Relaxed surfaces of ScB4 (P4/mbm)

Miller indices refer to the conventional cell with roughly a = 6.9 Å, c = 3.9 Å. A slab's termination, or an adsorbate's site, needn't be the most stable one. Unless it was free, the lattice is the bulk crystal's, which may come from another functional.

A (111) slab with H added as an adsorbate (96 B, 1 H and 24 Sc atoms), relaxed in RPBE with the first 78 atoms held:
121
Lattice="9.8846 0 0 0 12.6476 0 0 0 24.1499" pbc="T T F"
B 0.064 8.667 6.575
B 4.878 8.667 6.575
Sc 5.524 11 6.647
Sc 9.303 11 6.647
B 5.936 0.717 6.795
B 8.891 0.717 6.795
B 0.619 0.441 7.016
B 4.323 0.441 7.016
B 0.026 1.962 7.02
B 4.916 1.962 7.02
B 7.413 0.024 7.191
B 1.049 7.519 7.231
B 3.894 7.519 7.231
B 5.511 7.334 7.45
B 9.316 7.334 7.45
Sc 7.413 2.582 7.472
Sc 2.471 9.382 7.483
B 1.611 11.928 7.732
B 3.332 11.928 7.732
B 2.471 6.899 7.828
B 0.054 3.24 8.044
B 4.889 3.24 8.044
Sc 2.471 1.726 8.106
B 6.539 6.154 8.14
B 8.288 6.154 8.14
B 4.947 9.117 8.298
B 9.88 9.117 8.298
B 7.413 11.233 8.26
Sc 7.413 8.387 8.403
B 2.471 5.329 8.529
B 5.665 4.74 8.567
B 9.162 4.74 8.567
B 0.706 10.802 8.657
B 4.236 10.802 8.657
B 1.071 4.427 8.788
B 3.871 4.427 8.788
B 6.006 10.503 8.904
B 8.82 10.503 8.904
Sc 5.606 0.505 9.37
Sc 9.22 0.505 9.37
B 5.993 3.203 9.513
B 8.834 3.203 9.513
Sc 0.697 6.884 9.554
Sc 4.246 6.884 9.554
B 0.692 2.908 9.724
B 4.251 2.908 9.724
B 1.073 9.421 9.741
B 3.869 9.421 9.741
B 7.413 2.378 10.044
B 5.625 9.128 10.004
B 9.202 9.128 10.004
B 4.957 4.465 10.146
B 9.87 4.465 10.146
B 0.006 10.72 10.227
B 4.937 10.72 10.227
Sc 2.471 11.775 10.402
Sc 7.413 5.551 10.523
B 2.471 8.765 10.459
B 1.601 1.73 10.607
B 3.341 1.73 10.607
B 6.544 8.115 11.043
B 8.283 8.115 11.043
Sc 2.471 4.294 11.127
B 7.413 1.08 11.191
Sc 7.413 10.717 11.248
B 4.948 11.773 11.423
B 9.879 11.773 11.423
B 0.015 5.38 11.504
B 4.928 5.38 11.504
B 0.683 0.716 11.646
B 4.259 0.716 11.646
B 2.471 7.466 11.606
B 6.016 0.424 11.909
B 8.811 0.424 11.909
B 5.634 6.936 11.926
B 9.193 6.936 11.926
B 1.051 6.641 12.137
B 3.892 6.641 12.137
Sc 9.19 2.929 12.095
Sc 5.627 2.956 12.103
Sc 0.662 9.348 12.283
Sc 4.282 9.351 12.28
B 1.063 11.983 12.745
B 3.873 11.99 12.742
B 6.019 5.414 12.864
B 8.815 5.411 12.864
B 5.638 11.679 12.986
B 9.18 11.683 12.997
B 7.419 4.504 13.135
B 0.732 5.113 13.079
B 4.232 5.105 13.082
Sc 2.471 1.464 13.231
B -0.001 0.718 13.388
B 4.928 0.732 13.35
B 2.471 11.262 13.389
B 1.631 3.724 13.506
B 3.366 3.693 13.502
Sc 7.407 8.111 13.538
B 4.998 6.605 13.604
B 9.83 6.598 13.607
B 7.41 2.928 13.849
B 6.546 10.563 13.918
B 8.27 10.567 13.93
Sc 7.36 0.451 14.092
B 4.366 2.501 14.203
B 0.579 2.587 14.165
Sc 2.475 7.258 14.172
B 5.982 2.325 14.435
B 8.863 2.307 14.392
B 2.468 9.82 14.45
B 4.964 7.882 14.632
B 9.854 7.877 14.634
B 5.557 9.403 14.636
B 9.258 9.395 14.624
B 0.993 9.121 14.839
B 3.943 9.124 14.86
Sc 0.588 11.455 14.984
Sc 4.354 11.49 14.995
B 4.997 1.167 15.079
B 0.08 1.258 15.071
H 0.36 0.651 16.113

A (111) slab with OH added as an adsorbate (96 B, 1 H, 1 O and 24 Sc atoms), relaxed in RPBE with the first 78 atoms held:
122
Lattice="9.8846 0 0 0 12.6476 0 0 0 24.1499" pbc="T T F"
B 0.064 8.667 6.575
B 4.878 8.667 6.575
Sc 5.524 11 6.647
Sc 9.303 11 6.647
B 5.936 0.717 6.795
B 8.891 0.717 6.795
B 0.619 0.441 7.016
B 4.323 0.441 7.016
B 0.026 1.962 7.02
B 4.916 1.962 7.02
B 7.413 0.024 7.191
B 1.049 7.519 7.231
B 3.894 7.519 7.231
B 5.511 7.334 7.45
B 9.316 7.334 7.45
Sc 7.413 2.582 7.472
Sc 2.471 9.382 7.483
B 1.611 11.928 7.732
B 3.332 11.928 7.732
B 2.471 6.899 7.828
B 0.054 3.24 8.044
B 4.889 3.24 8.044
Sc 2.471 1.726 8.106
B 6.539 6.154 8.14
B 8.288 6.154 8.14
B 4.947 9.117 8.298
B 9.88 9.117 8.298
B 7.413 11.233 8.26
Sc 7.413 8.387 8.403
B 2.471 5.329 8.529
B 5.665 4.74 8.567
B 9.162 4.74 8.567
B 0.706 10.802 8.657
B 4.236 10.802 8.657
B 1.071 4.427 8.788
B 3.871 4.427 8.788
B 6.006 10.503 8.904
B 8.82 10.503 8.904
Sc 5.606 0.505 9.37
Sc 9.22 0.505 9.37
B 5.993 3.203 9.513
B 8.834 3.203 9.513
Sc 0.697 6.884 9.554
Sc 4.246 6.884 9.554
B 0.692 2.908 9.724
B 4.251 2.908 9.724
B 1.073 9.421 9.741
B 3.869 9.421 9.741
B 7.413 2.378 10.044
B 5.625 9.128 10.004
B 9.202 9.128 10.004
B 4.957 4.465 10.146
B 9.87 4.465 10.146
B 0.006 10.72 10.227
B 4.937 10.72 10.227
Sc 2.471 11.775 10.402
Sc 7.413 5.551 10.523
B 2.471 8.765 10.459
B 1.601 1.73 10.607
B 3.341 1.73 10.607
B 6.544 8.115 11.043
B 8.283 8.115 11.043
Sc 2.471 4.294 11.127
B 7.413 1.08 11.191
Sc 7.413 10.717 11.248
B 4.948 11.773 11.423
B 9.879 11.773 11.423
B 0.015 5.38 11.504
B 4.928 5.38 11.504
B 0.683 0.716 11.646
B 4.259 0.716 11.646
B 2.471 7.466 11.606
B 6.016 0.424 11.909
B 8.811 0.424 11.909
B 5.634 6.936 11.926
B 9.193 6.936 11.926
B 1.051 6.641 12.137
B 3.892 6.641 12.137
Sc 9.192 2.919 12.1
Sc 5.623 2.956 12.1
Sc 4.284 9.347 12.278
Sc 0.66 9.351 12.287
B 3.872 11.987 12.74
B 1.06 11.996 12.754
B 6.018 5.41 12.864
B 8.814 5.407 12.861
B 5.637 11.672 12.984
B 9.185 11.69 13.006
B 7.419 4.495 13.135
B 0.73 5.116 13.076
B 4.229 5.108 13.08
Sc 2.478 1.473 13.208
B 0.004 0.741 13.402
B 4.932 0.731 13.352
B 2.469 11.258 13.384
B 1.624 3.731 13.497
B 3.359 3.703 13.499
Sc 7.408 8.107 13.537
B 5 6.603 13.603
B 9.827 6.595 13.607
B 7.407 2.916 13.846
B 6.549 10.56 13.92
B 8.277 10.563 13.932
Sc 7.351 0.44 14.073
B 4.358 2.519 14.204
B 0.595 2.576 14.165
Sc 2.475 7.248 14.167
B 5.968 2.309 14.424
B 8.858 2.284 14.396
B 2.468 9.81 14.442
B 4.965 7.877 14.633
B 9.852 7.866 14.638
B 5.558 9.399 14.634
B 9.259 9.383 14.629
B 0.993 9.106 14.84
B 3.943 9.117 14.857
Sc 0.596 11.427 14.998
Sc 4.354 11.484 14.99
B 4.952 1.171 15.08
B 0.11 1.319 15.119
O 0.458 0.545 16.338
H 1.245 0.927 16.765

A (111) slab with OH added as an adsorbate (96 B, 1 H, 1 O and 24 Sc atoms), relaxed in RPBE with the first 78 atoms held:
122
Lattice="9.8846 0 0 0 12.6476 0 0 0 24.1499" pbc="T T F"
B 0.064 8.667 6.575
B 4.878 8.667 6.575
Sc 5.524 11 6.647
Sc 9.303 11 6.647
B 5.936 0.717 6.795
B 8.891 0.717 6.795
B 0.619 0.441 7.016
B 4.323 0.441 7.016
B 0.026 1.962 7.02
B 4.916 1.962 7.02
B 7.413 0.024 7.191
B 1.049 7.519 7.231
B 3.894 7.519 7.231
B 5.511 7.334 7.45
B 9.316 7.334 7.45
Sc 7.413 2.582 7.472
Sc 2.471 9.382 7.483
B 1.611 11.928 7.732
B 3.332 11.928 7.732
B 2.471 6.899 7.828
B 0.054 3.24 8.044
B 4.889 3.24 8.044
Sc 2.471 1.726 8.106
B 6.539 6.154 8.14
B 8.288 6.154 8.14
B 4.947 9.117 8.298
B 9.88 9.117 8.298
B 7.413 11.233 8.26
Sc 7.413 8.387 8.403
B 2.471 5.329 8.529
B 5.665 4.74 8.567
B 9.162 4.74 8.567
B 0.706 10.802 8.657
B 4.236 10.802 8.657
B 1.071 4.427 8.788
B 3.871 4.427 8.788
B 6.006 10.503 8.904
B 8.82 10.503 8.904
Sc 5.606 0.505 9.37
Sc 9.22 0.505 9.37
B 5.993 3.203 9.513
B 8.834 3.203 9.513
Sc 0.697 6.884 9.554
Sc 4.246 6.884 9.554
B 0.692 2.908 9.724
B 4.251 2.908 9.724
B 1.073 9.421 9.741
B 3.869 9.421 9.741
B 7.413 2.378 10.044
B 5.625 9.128 10.004
B 9.202 9.128 10.004
B 4.957 4.465 10.146
B 9.87 4.465 10.146
B 0.006 10.72 10.227
B 4.937 10.72 10.227
Sc 2.471 11.775 10.402
Sc 7.413 5.551 10.523
B 2.471 8.765 10.459
B 1.601 1.73 10.607
B 3.341 1.73 10.607
B 6.544 8.115 11.043
B 8.283 8.115 11.043
Sc 2.471 4.294 11.127
B 7.413 1.08 11.191
Sc 7.413 10.717 11.248
B 4.948 11.773 11.423
B 9.879 11.773 11.423
B 0.015 5.38 11.504
B 4.928 5.38 11.504
B 0.683 0.716 11.646
B 4.259 0.716 11.646
B 2.471 7.466 11.606
B 6.016 0.424 11.909
B 8.811 0.424 11.909
B 5.634 6.936 11.926
B 9.193 6.936 11.926
B 1.051 6.641 12.137
B 3.892 6.641 12.137
Sc 5.634 2.959 12.092
Sc 9.193 2.959 12.093
Sc 0.699 9.338 12.273
Sc 4.244 9.338 12.274
B 1.067 11.987 12.742
B 3.875 11.987 12.743
B 6.013 5.419 12.856
B 8.813 5.419 12.856
B 5.634 11.702 13.014
B 9.193 11.702 13.013
B 7.414 4.526 13.112
B 0.72 5.114 13.093
B 4.223 5.114 13.093
Sc 2.471 1.502 13.156
B 2.471 11.18 13.254
B 0.034 0.714 13.353
B 4.909 0.714 13.354
B 1.587 3.693 13.509
B 3.355 3.693 13.51
B 5.01 6.615 13.606
B 9.816 6.615 13.606
Sc 7.413 8.177 13.577
B 7.413 2.962 13.811
B 6.559 10.591 13.925
B 8.268 10.591 13.925
Sc 7.414 0.454 14.175
B 0.57 2.497 14.204
B 4.372 2.496 14.204
Sc 2.471 7.259 14.169
B 2.471 9.729 14.262
B 6.008 2.346 14.433
B 8.819 2.347 14.433
B 5.001 7.906 14.619
B 9.826 7.906 14.618
B 5.54 9.448 14.636
B 9.286 9.447 14.635
B 1.005 9.12 14.783
B 3.937 9.12 14.784
B 5.055 1.183 15.056
B 9.774 1.183 15.055
Sc 0.808 11.535 15.106
Sc 4.134 11.536 15.108
O 2.469 11.976 16.362
H 2.465 0.199 16.794

A (221) slab (80 B and 20 Sc atoms), relaxed in r2SCAN:
100
Lattice="9.8042 0 0 4.9021 9.2208 0 0 0 25.2799" pbc="T T F"
B 4.922 3.195 8.035
B 9.784 3.195 8.035
B 12.255 6.507 8.097
B 3.919 1.945 8.18
B 10.787 1.944 8.18
Sc 2.451 3.975 8.217
B 7.353 7.002 8.435
B 5.501 1.743 8.471
B 9.205 1.743 8.471
B 4.016 6.252 8.542
B 10.691 6.252 8.542
B 4.972 4.713 8.611
B 9.734 4.713 8.611
B 2.451 1.491 8.798
B 5.903 6.183 8.761
B 8.804 6.183 8.761
Sc 5.659 8.806 8.779
Sc 9.047 8.806 8.779
Sc 7.353 3.353 9.062
B 6.514 0.962 9.532
B 8.192 0.962 9.532
B 3.859 5.224 9.999
B 10.847 5.224 9.999
B 4.856 6.627 10.091
B 9.851 6.627 10.091
B 5.593 5.08 10.224
B 9.113 5.08 10.224
Sc 12.255 7.768 10.235
B 2.451 0.615 10.307
B 5.577 0.273 10.749
B 9.13 0.273 10.749
Sc 4.227 2.735 10.667
Sc 10.479 2.735 10.667
B 12.255 4.693 10.775
B 4.914 7.917 11.036
B 9.792 7.917 11.036
B 1.075 0.082 11.1
B 3.827 0.082 11.1
Sc 7.353 6.911 11.158
B 6.502 4.336 11.447
B 8.204 4.336 11.448
Sc 7.353 1.764 12.056
B 10.85 8.572 12.225
B 13.66 8.572 12.225
B 4.893 0.716 12.259
B 9.814 0.716 12.259
B 2.451 3.922 12.279
Sc 4.209 6.013 12.64
Sc 10.497 6.013 12.64
B 5.596 8.367 12.58
B 9.11 8.367 12.58
B 5.596 3.659 12.7
B 9.11 3.659 12.7
B 4.912 2.089 13.021
B 9.795 2.089 13.021
B 12.255 8.104 13.001
B 3.856 3.454 13.055
B 10.85 3.454 13.054
Sc 2.451 1.041 13.224
B 6.502 7.69 13.832
B 8.204 7.69 13.832
Sc 7.353 5.114 14.121
B 5.978 2.723 14.18
B 8.729 2.723 14.18
B 4.914 4.108 14.244
B 9.792 4.108 14.244
B 4.228 2.532 14.531
B 10.479 2.532 14.531
B 12.255 7.333 14.505
Sc 5.577 0.069 14.613
Sc 9.129 0.07 14.613
B 7.353 2.19 14.973
Sc 2.451 4.257 15.044
B 5.594 6.945 15.056
B 9.113 6.945 15.056
B 4.856 5.398 15.189
B 9.851 5.398 15.189
B 3.859 6.801 15.281
B 10.847 6.801 15.281
B 1.612 1.843 15.748
B 3.29 1.843 15.748
Sc 7.353 8.673 16.218
B 7.353 1.314 16.482
Sc 5.66 3.22 16.501
Sc 9.047 3.22 16.501
B 5.902 5.843 16.519
B 8.804 5.843 16.518
B 4.016 5.773 16.737
B 10.691 5.773 16.738
B 4.972 7.313 16.669
B 9.734 7.313 16.669
B 0.599 1.062 16.809
B 4.303 1.062 16.809
B 7.353 5.023 16.845
B 5.886 0.86 17.1
B 8.821 0.86 17.1
Sc 12.255 8.051 17.062
B 12.255 5.519 17.183
B 4.922 8.83 17.244
B 9.784 8.83 17.245

A (221) slab with O added as an adsorbate (80 B, 1 O and 20 Sc atoms), relaxed in r2SCAN with the first 51 atoms held:
101
Lattice="9.8042 0 0 4.9021 9.2208 0 0 0 25.2799" pbc="T T F"
B 4.922 3.195 6.785
B 9.784 3.195 6.785
B 12.255 6.507 6.847
B 3.919 1.945 6.93
B 10.787 1.944 6.93
Sc 2.451 3.975 6.967
B 5.501 1.743 7.221
B 9.205 1.743 7.221
B 7.353 7.002 7.185
B 4.016 6.252 7.292
B 10.691 6.252 7.292
B 4.972 4.713 7.361
B 9.734 4.713 7.361
B 2.451 1.491 7.548
B 5.903 6.183 7.511
B 8.804 6.183 7.511
Sc 5.659 8.806 7.529
Sc 9.047 8.806 7.529
Sc 7.353 3.353 7.812
B 6.514 0.962 8.282
B 8.192 0.962 8.282
B 3.859 5.224 8.749
B 10.847 5.224 8.749
B 4.856 6.627 8.841
B 9.851 6.627 8.841
B 5.593 5.08 8.974
B 9.113 5.08 8.974
Sc 12.255 7.768 8.985
B 2.451 0.615 9.057
Sc 4.227 2.735 9.417
Sc 10.479 2.735 9.417
B 5.577 0.273 9.499
B 9.13 0.273 9.499
B 12.255 4.693 9.525
B 1.075 0.082 9.85
B 3.827 0.082 9.85
B 4.914 7.917 9.786
B 9.792 7.917 9.786
Sc 7.353 6.911 9.908
B 6.502 4.336 10.197
B 8.204 4.336 10.198
Sc 7.353 1.764 10.806
B 4.893 0.716 11.009
B 9.814 0.716 11.009
B 2.451 3.922 11.029
B 10.85 8.572 10.975
B 13.66 8.572 10.975
B 5.596 8.367 11.33
B 9.11 8.367 11.33
Sc 4.209 6.013 11.39
Sc 10.497 6.013 11.39
B 5.59 3.656 11.451
B 9.116 3.656 11.451
B 12.255 8.1 11.75
B 4.9 2.089 11.768
B 9.806 2.088 11.768
B 3.853 3.458 11.81
B 10.853 3.458 11.81
Sc 2.451 1.048 11.963
B 6.501 7.677 12.575
B 8.205 7.677 12.575
Sc 7.353 5.06 12.699
B 5.973 2.719 12.927
B 8.733 2.719 12.926
B 4.917 4.102 13.01
B 9.789 4.102 13.01
B 12.255 7.313 13.243
B 4.228 2.528 13.282
B 10.479 2.528 13.282
Sc 5.585 0.082 13.356
Sc 9.121 0.082 13.356
B 7.353 2.171 13.698
Sc 2.451 4.235 13.811
B 5.6 6.935 13.808
B 9.106 6.935 13.808
B 4.874 5.389 13.962
B 9.832 5.389 13.962
B 3.863 6.794 14.03
B 10.843 6.794 14.03
B 1.61 1.857 14.512
B 3.292 1.857 14.512
Sc 7.353 8.705 14.956
B 7.353 1.222 15.151
Sc 9.005 3.149 15.286
Sc 5.702 3.15 15.286
B 5.857 5.872 15.301
B 8.849 5.872 15.302
B 4.972 7.326 15.416
B 9.734 7.327 15.415
B 4.01 5.787 15.503
B 10.696 5.787 15.503
B 0.59 1.071 15.562
B 4.312 1.071 15.562
B 5.896 0.829 15.824
B 8.81 0.829 15.824
B 7.353 5.176 15.837
Sc 12.255 8.037 15.811
B 12.255 5.524 15.947
B 4.932 8.831 15.994
B 9.774 8.832 15.994
O 7.354 3.915 16.408
